Relaxed crystal structures

Ge2TeS (Pmc21), relaxed in r2SCAN+D4:
{"group": "Pmc2_1", "cell": {"a": 3.869, "b": 4.667, "c": 11.159}, "sites": [["Ge", "2a", 0, 0.095, 0], ["Ge", "2b", 0.5, 0.317, 0.2549], ["Te", "2a", 0, 0.2754, 0.7607], ["S", "2b", 0.5, 0.2291, 0.4658]]}

Ge2TeSe (Pmc21), relaxed in r2SCAN+D4:
{"group": "Pmc2_1", "cell": {"a": 3.96, "b": 4.675, "c": 11.414}, "sites": [["Ge", "2a", 0, 0.1726, 0], ["Ge", "2b", 0.5, 0.3807, 0.2553], ["Se", "2a", 0, 0.265, 0.7817], ["Te", "2b", 0.5, 0.2298, 0.4902]]}

Si2SeS (Pmc21), relaxed in r2SCAN+D4:
{"group": "Pmc2_1", "cell": {"a": 3.425, "b": 4.687, "c": 10.284}, "sites": [["Si", "2a", 0, 0.1569, 0], ["Si", "2b", 0.5, 0.3067, 0.2404], ["Se", "2a", 0, 0.3395, 0.7679], ["S", "2b", 0.5, 0.1595, 0.4605]]}

Si2TeS (Pmc21), relaxed in r2SCAN+D4:
{"group": "Pmc2_1", "cell": {"a": 3.746, "b": 4.747, "c": 10.186}, "sites": [["Si", "2a", 0, 0.0294, 0], ["Si", "2b", 0.5, 0.304, 0.1962], ["Te", "2a", 0, 0.3086, 0.7217], ["S", "2b", 0.5, 0.2343, 0.4189]]}

GeS (Pnma), relaxed in optB88-vdW:
{"group": "Pnma", "cell": {"a": 10.711, "b": 3.688, "c": 4.389}, "sites": [["Ge", "4c", 0.1242, 0.25, 0.1353], ["S", "4c", 0.849, 0.25, 0.4955]]}
